Relaxed point defects in Sr3LaZnRuO8 (Amm2)

Each is one defect in a periodic cell, named by the atoms that it adds and removes. Nearby atoms may have rearranged, and its site needn't be the most stable one. Unless it was free, the lattice is the bulk crystal's, which may come from another functional.

One O vacancy (La6O47Ru6Sr18Zn6, net moment 0.4 μB), relaxed in r2SCAN:
83
Lattice="-11.117 0 0 5.5585 8.3115 -6.29 0 -16.623 0" pbc="T T T"
Sr 0.022 -8.311 -6.261
Sr 5.519 -8.311 -6.286
Sr 2.74 -5.647 -6.274
Sr -5.538 -2.695 -6.273
Sr -5.538 2.695 -6.273
Sr 2.74 5.647 -6.274
Sr 2.8 0 -6.203
Zn -2.79 -8.311 -4.734
O -6.902 -4.205 -4.661
O -6.902 4.205 -4.661
O 1.386 -4.193 -4.623
Zn 2.782 -2.785 -4.58
Zn -2.773 -2.749 -4.605
Zn -2.773 2.749 -4.605
Zn 2.782 2.785 -4.58
O 1.386 4.193 -4.623
O -6.928 -9.733 -4.486
Zn 2.77 -8.311 -4.455
O -6.928 -6.89 -4.486
Ru -5.543 -5.555 -4.506
Ru -0.017 -5.557 -4.495
O -4.197 -4.186 -4.488
O -1.348 -4.173 -4.537
O -1.35 -1.346 -4.505
Ru -5.561 0 -4.484
Ru 0.008 0 -4.514
O -1.35 1.346 -4.505
O -4.197 4.186 -4.488
O -1.348 4.173 -4.537
Ru -5.543 5.555 -4.506
Ru -0.017 5.557 -4.495
O 1.358 -9.731 -4.44
O 1.358 -6.892 -4.44
O -6.976 -1.337 -4.441
O -4.157 -1.339 -4.418
O 1.39 -1.331 -4.406
O -6.976 1.337 -4.441
O -4.157 1.339 -4.418
O 1.39 1.331 -4.406
O -4.168 -9.708 -4.183
O -1.443 -9.702 -4.204
O -4.168 -6.915 -4.183
O -1.443 -6.921 -4.204
La -2.738 -11.341 -2.724
La -8.357 -11.208 -2.702
Sr -5.789 -8.311 -2.684
Sr 0.189 -8.311 -2.69
La -8.357 -5.415 -2.702
La -2.738 -5.282 -2.724
Sr 0.044 -2.773 -2.706
Sr -5.61 -2.732 -2.703
La -8.302 0 -2.723
La -2.771 0 -2.734
Sr -5.61 2.732 -2.703
Sr 0.044 2.773 -2.706
O -5.698 -11.206 -2.487
O -5.698 -5.417 -2.487
O -0.066 0 -2.481
O 0.068 -11.213 -2.443
O -8.32 -8.311 -2.37
O 0.068 -5.41 -2.443
O -8.317 -2.916 -2.402
O -2.709 -2.867 -2.369
O -5.615 0 -2.427
O -8.317 2.916 -2.402
O -2.709 2.867 -2.369
O -2.815 -10.842 -0.515
O -2.815 -5.781 -0.515
O -2.806 0 -0.457
O -8.369 -11.075 -0.429
O -8.369 -5.548 -0.429
O -8.39 0 -0.429
O -5.632 -13.983 -0.215
O 0.145 -14.015 -0.169
O -5.47 -8.311 -0.209
O -0.026 -8.311 -0.246
O -5.632 -2.64 -0.215
O 0.145 -2.608 -0.169
Sr -8.313 -13.83 -0.014
Sr -5.535 -11.097 -0.004
Sr -8.367 -8.311 -0.005
Sr -5.535 -5.526 -0.004
Sr -8.313 -2.793 -0.014

One interstitial He atom (HeLa2O16Ru2Sr6Zn2), relaxed in r2SCAN with the lattice free:
29
Lattice="0.0077 5.6256 0.0022 -5.5793 8.4282 -6.2566 -11.1598 16.8615 0.0078" pbc="T T T"
O -4.194 9.848 -4.66
O -9.796 15.462 -4.674
O -12.497 21.081 -4.697
Zn -13.922 25.251 -4.656
Ru -11.146 22.449 -4.628
O -4.193 6.932 -4.479
Ru -5.559 11.202 -4.528
Zn -8.345 13.986 -4.542
O -6.902 15.448 -4.489
O -9.771 18.167 -4.477
O -12.519 23.797 -4.491
O -6.937 12.537 -4.321
La -2.747 5.425 -2.774
Sr -5.407 8.453 -2.799
La -8.478 16.626 -2.766
Sr -11.169 19.646 -2.782
O -11.159 22.338 -2.576
O -2.759 8.657 -2.489
O -5.357 11.064 -2.527
O -8.585 14.301 -2.467
He -6.937 12.669 -1.542
O -2.698 5.558 -0.476
O -8.486 16.706 -0.497
O -5.511 8.551 -0.315
O -11.236 19.724 -0.242
Sr -2.725 8.416 -0.078
Sr -5.471 11.146 -0.064
Sr -8.431 14.098 -0.088
Sr -11.168 22.42 -0.053

One Ru vacancy (La6O48Ru5Sr18Zn6, net moment 1.9 μB), relaxed in r2SCAN:
83
Lattice="-11.117 0 0 5.5585 8.3115 -6.29 0 -16.623 0" pbc="T T T"
Sr -2.656 0 -6.273
Sr 2.656 0 -6.273
Sr -5.558 -8.311 -6.165
Sr 0 -2.591 -6.224
Sr 0 2.591 -6.224
Zn -2.779 -8.311 -4.56
Zn 2.779 -8.311 -4.56
O -6.924 -9.785 -4.459
O -4.193 -9.785 -4.459
O -1.371 -9.738 -4.485
O 1.371 -9.738 -4.485
O -1.371 -6.885 -4.485
O 1.371 -6.885 -4.485
O -6.924 -6.838 -4.459
O -4.193 -6.838 -4.459
Ru -5.558 -5.49 -4.497
Ru 0 -5.538 -4.542
O -1.376 -4.216 -4.493
O 1.376 -4.216 -4.493
Zn -2.776 -2.761 -4.526
Zn 2.776 -2.761 -4.526
O -1.427 -1.389 -4.488
O 1.427 -1.389 -4.488
O -6.892 -1.334 -4.49
O -4.225 -1.334 -4.49
Ru -5.558 0 -4.507
O -6.892 1.334 -4.49
O -4.225 1.334 -4.49
O -1.427 1.389 -4.488
O 1.427 1.389 -4.488
Zn -2.776 2.761 -4.526
Zn 2.776 2.761 -4.526
O -1.376 4.216 -4.493
O 1.376 4.216 -4.493
Ru -5.558 5.49 -4.497
Ru 0 5.538 -4.542
O -6.939 -4.153 -4.418
O -4.178 -4.153 -4.418
O -6.939 4.153 -4.418
O -4.178 4.153 -4.418
Sr -5.558 -8.311 -2.76
Sr 0 -2.628 -2.755
Sr 0 2.628 -2.755
La -8.364 -11.035 -2.703
La -2.753 -11.035 -2.703
Sr 0 -8.311 -2.703
La -8.364 -5.588 -2.703
La -2.753 -5.588 -2.703
Sr -5.558 -2.717 -2.678
La -8.647 0 -2.722
La -2.47 0 -2.722
Sr -5.558 2.717 -2.678
O -5.558 -11.098 -2.47
O 0 -11.053 -2.499
O 0 -5.57 -2.499
O -5.558 -5.525 -2.47
O -5.558 0 -2.504
O -8.333 -8.311 -2.417
O -2.784 -8.311 -2.417
O -8.405 -2.702 -2.432
O -2.712 -2.702 -2.432
O -8.405 2.702 -2.432
O -2.712 2.702 -2.432
O 0 0 -2.178
O -8.387 -11.107 -0.433
O -2.73 -11.107 -0.433
O -5.558 -8.311 -0.425
O -8.387 -5.516 -0.433
O -2.73 -5.516 -0.433
O -8.388 0 -0.385
O -2.729 0 -0.385
O -5.558 -13.892 -0.215
O 0 -13.769 -0.162
O 0 -8.311 -0.2
O 0 -2.854 -0.162
O -5.558 -2.731 -0.215
Sr -8.348 -13.858 -0.032
Sr -2.769 -13.858 -0.032
Sr 0 -11.06 -0.022
Sr 0 -5.563 -0.022
Sr -8.348 -2.765 -0.032
Sr -2.769 -2.765 -0.032
Sr -5.558 0 -0.035

One interstitial H atom (HLa2O16Ru2Sr6Zn2, net moment 1 μB), relaxed in r2SCAN with the lattice free:
29
Lattice="0.0091 5.5458 0.0107 -5.5374 8.298 -6.3632 -11.1111 -0.0179 0.0084" pbc="T T T"
Sr -13.798 11.056 -6.27
Zn -8.313 8.29 -5.012
O -12.451 6.876 -4.657
O -6.933 6.878 -4.659
O -4.197 6.896 -4.557
Zn -13.851 8.296 -4.594
O -6.871 9.675 -4.629
Ru -5.548 11.071 -4.63
O -12.41 9.7 -4.533
O -4.124 9.773 -4.46
Ru -11.024 11.036 -4.514
O -9.678 6.866 -4.417
O -9.571 9.627 -4.213
H -8.681 8.608 -2.959
La -8.247 5.627 -2.775
La -2.691 5.657 -2.813
Sr -11.259 8.26 -2.745
Sr -5.474 8.307 -2.75
O -5.697 5.557 -2.591
O -11.227 5.563 -2.452
O -2.714 8.106 -2.437
O -8.114 8.222 -2.271
O -2.964 5.475 -0.56
O -8.364 5.588 -0.474
O -11.021 2.733 -0.213
O -5.417 2.688 -0.227
Sr -2.866 2.756 -0.063
Sr -10.951 5.533 -0.023
Sr -5.605 5.516 -0.019

One Zn vacancy (La6O48Ru6Sr18Zn5, net moment 0.1 μB), relaxed in r2SCAN:
83
Lattice="-11.117 0 0 5.5585 8.3115 -6.29 0 -16.623 0" pbc="T T T"
Sr -0.212 -8.311 -6.278
Sr -0.05 -2.783 -6.284
Sr 5.544 -2.778 -6.285
Sr -0.05 2.783 -6.284
Sr 5.544 2.778 -6.285
Sr 2.8 0 -6.205
O 1.366 -9.752 -4.575
Zn 2.79 -8.311 -4.551
O 1.366 -6.871 -4.575
O 1.33 -4.196 -4.574
O -4.205 -1.355 -4.59
O -4.205 1.355 -4.59
O 1.33 4.196 -4.574
O -4.247 -9.72 -4.515
O -4.247 -6.903 -4.515
Ru -5.538 -5.568 -4.513
Ru -0.016 -5.574 -4.522
O -6.893 -4.192 -4.454
O -4.191 -4.224 -4.481
Zn 2.779 -2.791 -4.532
O -1.361 -1.355 -4.488
O 1.344 -1.362 -4.513
Ru -5.535 0 -4.524
Ru -0.022 0 -4.538
O -1.361 1.355 -4.488
O 1.344 1.362 -4.513
Zn 2.779 2.791 -4.532
O -6.893 4.192 -4.454
O -4.191 4.224 -4.481
Ru -5.538 5.568 -4.513
Ru -0.016 5.574 -4.522
O -6.937 -9.777 -4.424
O -1.318 -9.717 -4.42
O -1.318 -6.906 -4.42
O -6.937 -6.846 -4.424
O -1.378 -4.244 -4.357
Zn -2.778 -2.793 -4.446
O -6.906 -1.355 -4.4
O -6.906 1.355 -4.4
Zn -2.778 2.793 -4.446
O -1.378 4.244 -4.357
La -8.374 0 -2.791
La -8.36 -11.158 -2.674
La -2.806 -10.714 -2.705
Sr -5.575 -8.311 -2.696
Sr 0.098 -8.311 -2.702
La -2.806 -5.909 -2.705
La -8.36 -5.465 -2.674
Sr -5.495 -2.769 -2.692
Sr 0.008 -2.778 -2.701
Sr -5.495 2.769 -2.692
Sr 0.008 2.778 -2.701
La -2.781 0 -2.638
O -5.486 -11.044 -2.47
O 0.132 -11.033 -2.48
O -5.486 -5.579 -2.47
O 0.132 -5.59 -2.48
O -5.429 0 -2.493
O 0.035 0 -2.505
O -8.414 -8.311 -2.422
O -8.436 -2.904 -2.405
O -2.863 -2.534 -2.388
O -2.863 2.534 -2.388
O -8.436 2.904 -2.405
O -2.909 -8.311 -2.223
O -8.28 0 -0.659
O -8.262 -11.116 -0.423
O -2.686 -11.04 -0.447
O -2.686 -5.583 -0.447
O -8.262 -5.507 -0.423
O -2.612 0 -0.373
O -5.68 -13.862 -0.204
O -0.021 -13.865 -0.202
O -5.615 -8.311 -0.208
O -0.083 -8.311 -0.204
O -5.68 -2.761 -0.204
O -0.021 -2.758 -0.202
Sr -8.341 -13.947 -0.014
Sr -2.752 -13.864 -0.04
Sr -8.326 -8.311 -0.031
Sr -2.752 -2.759 -0.04
Sr -8.341 -2.676 -0.014
Sr -11.021 0 -0.006
